Relaxed surfaces of LiMnPO4 (Pnma)

Miller indices refer to the conventional cell with roughly a = 10.4 Å, b = 6.1 Å, c = 4.7 Å. A slab's termination, or an adsorbate's site, needn't be the most stable one. Unless it was free, the lattice is the bulk crystal's, which may come from another functional.

A (101) slab (12 Li, 12 Mn, 48 O and 12 P atoms), relaxed in r2SCAN+U:
84
Lattice="6.1054 0 0 0 11.4596 0 0 0 27.2018" pbc="T T F"
Li 5.903 1.592 7.45
O 5.862 5.488 7.642
O 3.317 5.647 7.645
Li 2.949 7.523 7.65
O 4.615 0.416 7.9
O 1.482 0.862 8.17
Mn 1.545 4.756 8.321
P 4.638 5.952 8.425
O 4.598 7.5 8.588
O 1.622 8.22 8.804
Mn 1.507 10.359 8.802
O 0.261 2.87 8.878
O 2.695 2.985 8.978
P 1.526 2.006 9.217
P 4.573 11.376 9.308
O 3.363 10.434 9.611
O 5.787 10.444 9.667
O 4.598 5.299 9.836
Mn 4.551 3.132 10.042
O 1.542 5.943 10.035
P 1.563 7.476 10.149
Mn 4.602 8.674 10.35
O 4.552 0.995 10.414
O 1.515 1.443 10.64
O 2.788 7.822 11.036
O 0.329 7.864 10.995
Li 3.1 5.735 11.424
Li 6.078 5.718 11.389
Li 6.063 0.01 11.483
Li 3.102 11.45 11.494
O 3.36 3.671 11.923
O 5.819 3.666 11.913
O 4.576 10.037 12.231
Mn 1.536 2.742 12.501
O 1.534 10.458 12.454
P 4.594 4.065 12.791
O 4.596 5.607 12.868
Mn 1.535 8.338 12.854
O 1.542 6.119 13.045
O 0.305 0.986 13.284
O 2.755 0.987 13.296
P 1.529 0.065 13.57
P 4.581 9.444 13.632
O 3.357 8.524 13.918
O 5.808 8.522 13.906
O 4.595 3.391 14.157
Mn 4.589 1.171 14.348
O 1.543 3.902 14.334
P 1.541 5.444 14.411
Mn 4.589 6.768 14.7
O 4.586 10.51 14.747
O 1.523 10.932 14.971
O 0.307 5.839 15.279
O 2.767 5.843 15.289
Li 0.05 9.52 15.708
Li 3.01 9.499 15.719
Li 0.049 3.775 15.781
Li 3.026 3.79 15.809
O 3.381 1.645 16.206
O 5.841 1.687 16.166
O 4.567 8.066 16.562
O 1.499 8.514 16.788
Mn 1.549 0.835 16.852
P 4.615 2.034 17.053
O 4.595 3.566 17.166
Mn 1.499 6.378 17.159
O 1.545 4.21 17.365
O 2.734 10.525 17.535
O 0.31 10.535 17.591
P 1.52 9.593 17.894
P 4.579 7.504 17.985
O 5.748 6.525 18.224
O 3.314 6.64 18.323
O 4.674 1.289 18.398
Mn 4.559 10.61 18.4
O 1.545 2.01 18.614
P 1.585 3.557 18.777
Mn 4.598 4.754 18.88
O 4.535 8.647 19.031
O 1.562 9.093 19.302
Li 6.002 1.986 19.552
O 0.264 3.862 19.556
O 2.809 4.022 19.559
Li 2.851 7.917 19.752

A (101) slab (12 Li, 12 Mn, 48 O and 12 P atoms), relaxed in r2SCAN+U:
84
Lattice="6.1054 0 0 0 11.4596 0 0 0 30.0068" pbc="T T F"
O 4.579 0.365 7.105
O 1.526 7.917 8.002
Mn 1.526 9.928 8.039
P 4.579 11.308 8.475
O 3.349 10.286 8.782
O 5.809 10.286 8.782
O 1.526 5.744 9.438
P 1.526 7.246 9.362
O 4.579 0.753 9.705
Mn 4.579 8.7 9.735
O 0.282 7.747 10.216
O 2.771 7.747 10.216
Li 3.261 11.306 10.753
Li 5.897 11.306 10.753
Li 0.169 5.625 10.874
Li 2.884 5.625 10.874
O 3.294 3.703 11.235
O 5.864 3.703 11.235
O 4.579 9.974 11.486
O 1.526 10.459 11.639
Mn 1.526 2.853 11.86
P 4.579 4.048 12.006
Mn 1.526 8.335 12.017
O 4.579 5.612 12.102
O 0.302 0.998 12.445
O 2.751 0.998 12.445
O 1.526 6.127 12.356
P 1.526 0.081 12.749
P 4.579 9.412 12.908
O 3.344 8.509 13.173
O 5.814 8.509 13.173
O 4.579 3.396 13.407
Mn 4.579 1.21 13.56
O 1.526 3.928 13.666
P 1.526 5.47 13.732
Mn 4.579 6.731 13.923
O 4.579 10.518 13.975
O 1.526 10.971 14.161
O 0.293 5.87 14.586
O 2.759 5.87 14.586
Li 3.053 3.78 15.002
Li 6.105 3.78 15.002
Li 0.001 9.512 15.002
Li 3.052 9.512 15.002
O 3.346 1.69 15.42
O 5.812 1.69 15.42
O 4.579 8.047 15.845
O 1.526 8.502 16.032
Mn 1.526 0.83 16.085
P 4.579 2.09 16.275
O 4.579 3.632 16.34
Mn 1.526 6.35 16.446
O 1.526 4.165 16.6
O 0.292 10.511 16.833
O 2.761 10.511 16.833
P 1.526 9.608 17.098
P 4.579 7.478 17.257
O 4.579 1.433 17.65
O 3.354 6.562 17.562
O 5.804 6.562 17.562
O 1.526 1.949 17.905
P 1.526 3.512 18
Mn 4.579 10.685 17.99
Mn 4.579 4.707 18.147
O 4.579 8.56 18.366
O 1.526 9.046 18.521
O 0.242 3.858 18.772
O 2.811 3.858 18.772
Li 3.221 1.935 19.133
Li 5.937 1.935 19.133
Li 0.208 7.713 19.253
Li 2.844 7.713 19.253
O 3.334 11.273 19.79
O 5.824 11.273 19.79
O 1.526 6.808 20.301
Mn 1.526 10.319 20.272
P 4.579 0.314 20.644
O 4.579 1.816 20.569
O 0.297 8.734 21.226
O 2.756 8.734 21.226
P 1.526 7.712 21.532
Mn 4.579 9.092 21.967
O 4.579 11.103 22.004
O 1.526 7.193 22.901

A (010) slab (8 Li, 8 Mn, 32 O and 8 P atoms), relaxed in r2SCAN+U:
56
Lattice="4.7286 0 0 0 10.4385 0 0 0 26.4907" pbc="T T F"
Li 2.307 4.915 7.299
O 1.068 3.417 7.433
O 1.54 8.424 7.577
O 1.556 0.388 8.524
O 3.559 4.074 8.501
O 0.841 5.648 8.463
P 0.358 4.179 8.561
P 2.05 9.372 8.653
Mn 2.351 2.219 8.753
Mn 0.006 7.594 8.776
O 3.568 9.324 8.806
O 0.956 3.592 9.883
O 1.336 8.842 9.981
Li 4.728 10.38 10.038
Li 2.207 5.229 10.301
O 3.623 6.827 10.449
O 3.429 1.679 10.486
O 1.29 1.011 11.711
P 2.813 0.951 11.72
Mn 0.13 2.931 11.738
O 3.668 4.716 11.736
P 4.259 6.143 11.69
O 1.054 6.184 11.66
Mn 2.23 8.174 11.73
O 3.395 9.968 11.753
O 3.438 1.692 12.943
O 3.663 6.899 12.916
Li 0.057 0.027 13.167
Li 2.421 5.192 13.319
O 1.074 3.528 13.543
O 1.298 8.759 13.57
O 1.304 0.503 14.75
Mn 2.494 2.288 14.748
O 1.031 5.69 14.734
O 3.654 4.208 14.775
P 0.449 4.268 14.766
Mn 4.594 7.484 14.755
P 1.894 9.515 14.795
O 3.419 9.474 14.826
O 1.065 3.54 16
O 1.259 8.83 16.037
Li 4.571 10.429 16.185
Li 2.363 5.277 16.448
O 3.7 6.815 16.505
O 3.32 1.627 16.603
Mn 4.715 3 17.733
O 1.204 6.334 17.68
Mn 2.37 8.064 17.709
P 4.414 6.286 17.833
P 2.722 1.04 17.925
O 1.194 1.145 17.985
O 3.92 4.832 17.962
O 3.205 10.009 18.024
O 3.904 7.233 18.909
O 3.432 1.802 19.053
Li 4.671 0.305 19.187

A (011) slab (12 Li, 12 Mn, 48 O and 12 P atoms), relaxed in r2SCAN+U with the first 34 atoms held:
84
Lattice="7.7224 0 0 0 10.4385 0 0 0 25.4954" pbc="T T F"
O 6.812 0.987 10.808
O 2.951 4.232 10.808
Li 4.827 0 10.878
Li 0.966 5.219 10.878
O 6.703 6.206 10.949
O 2.842 9.452 10.949
Mn 2.26 2.288 11.7
Mn 6.121 2.932 11.7
O 4.416 6.893 11.898
O 0.554 8.764 11.898
O 4.263 1.674 12.094
O 0.402 3.545 12.094
P 5.769 6.168 12.154
P 1.908 9.49 12.154
O 1.553 0.481 12.614
O 5.414 4.739 12.614
Li 7.24 0 12.748
Li 3.379 5.219 12.748
O 1.345 5.7 12.882
O 5.206 9.958 12.882
P 4.85 0.948 13.341
P 0.989 4.271 13.341
O 6.356 6.893 13.401
O 2.495 8.764 13.401
O 6.204 1.674 13.597
O 2.343 3.545 13.597
Mn 0.638 7.507 13.795
Mn 4.499 8.151 13.795
O 3.917 0.987 14.546
O 0.056 4.232 14.546
Li 1.932 0 14.617
Li 5.793 5.219 14.617
O 3.807 6.206 14.688
O 7.668 9.452 14.688
O 5.639 9.593 7.231
O 1.682 5.488 7.33
Li 7.276 8.805 7.385
O 7.406 7.019 8.104
O 3.389 8.735 8.221
Mn 5.167 2.111 8.348
Mn 1.293 3.285 8.29
O 7.203 1.848 8.395
O 3.368 3.342 8.442
P 0.845 6.044 8.436
P 4.725 9.454 8.411
O 4.304 0.442 8.963
O 0.177 4.762 9.102
O 0.335 9.974 9.085
Li 6.163 5.559 9.194
O 4.261 5.651 9.156
Li 2.385 10.177 9.196
P 0.027 0.966 9.573
P 3.907 4.247 9.605
O 1.547 6.753 9.652
O 5.408 8.76 9.654
O 1.409 1.646 9.838
O 5.268 3.536 9.902
Mn 3.517 7.456 9.966
Mn 7.402 8.129 10.087
Mn 3.217 2.909 15.409
Mn 7.103 2.236 15.529
O 5.351 8.755 15.593
O 1.488 6.865 15.657
O 1.35 1.533 15.844
O 5.212 3.541 15.841
P 2.871 6.185 15.923
P 6.713 9.466 15.891
Li 4.457 0.34 16.302
O 6.359 0.432 16.34
Li 0.512 4.958 16.299
O 2.562 4.755 16.41
O 2.72 9.981 16.393
O 6.316 5.662 16.532
P 2.053 0.825 17.059
P 5.895 4.235 17.085
O 3.417 7.067 17.101
Mn 5.453 7.331 17.148
O 7.252 8.561 17.054
Mn 1.604 8.504 17.205
O 7.231 3.515 17.274
O 3.213 1.799 17.391
Li 3.343 3.586 18.11
O 1.216 0.268 18.165
O 4.981 4.374 18.264

A (100) slab (4 Li, 4 Mn, 16 O and 4 P atoms), relaxed in r2SCAN+U:
28
Lattice="4.7286 0 0 0 6.1054 0 0 0 24.0746" pbc="T T F"
Mn 2.8 1.526 7.73
O 3.376 3.351 7.725
O 3.376 5.807 7.725
P 2.807 4.579 8.474
O 1.306 4.579 8.611
O 1.198 1.526 9.01
Li 0.113 3.221 9.36
Li 0.113 5.937 9.36
O 3.476 4.579 9.883
P 1.823 1.526 10.441
O 3.338 1.526 10.368
O 1.224 0.294 11.163
O 1.224 2.759 11.163
Mn 2.2 4.579 11.629
Mn 4.564 1.526 12.444
O 3.589 3.346 12.91
O 3.589 5.812 12.91
P 4.187 4.579 13.632
O 0.974 4.579 13.704
O 1.11 1.526 14.19
Li 2.477 0.168 14.712
Li 2.477 2.884 14.712
O 3.562 4.579 15.063
O 3.668 1.526 15.462
P 0.442 1.526 15.599
O 1.01 0.298 16.349
O 1.01 2.754 16.349
Mn 0.434 4.579 16.344
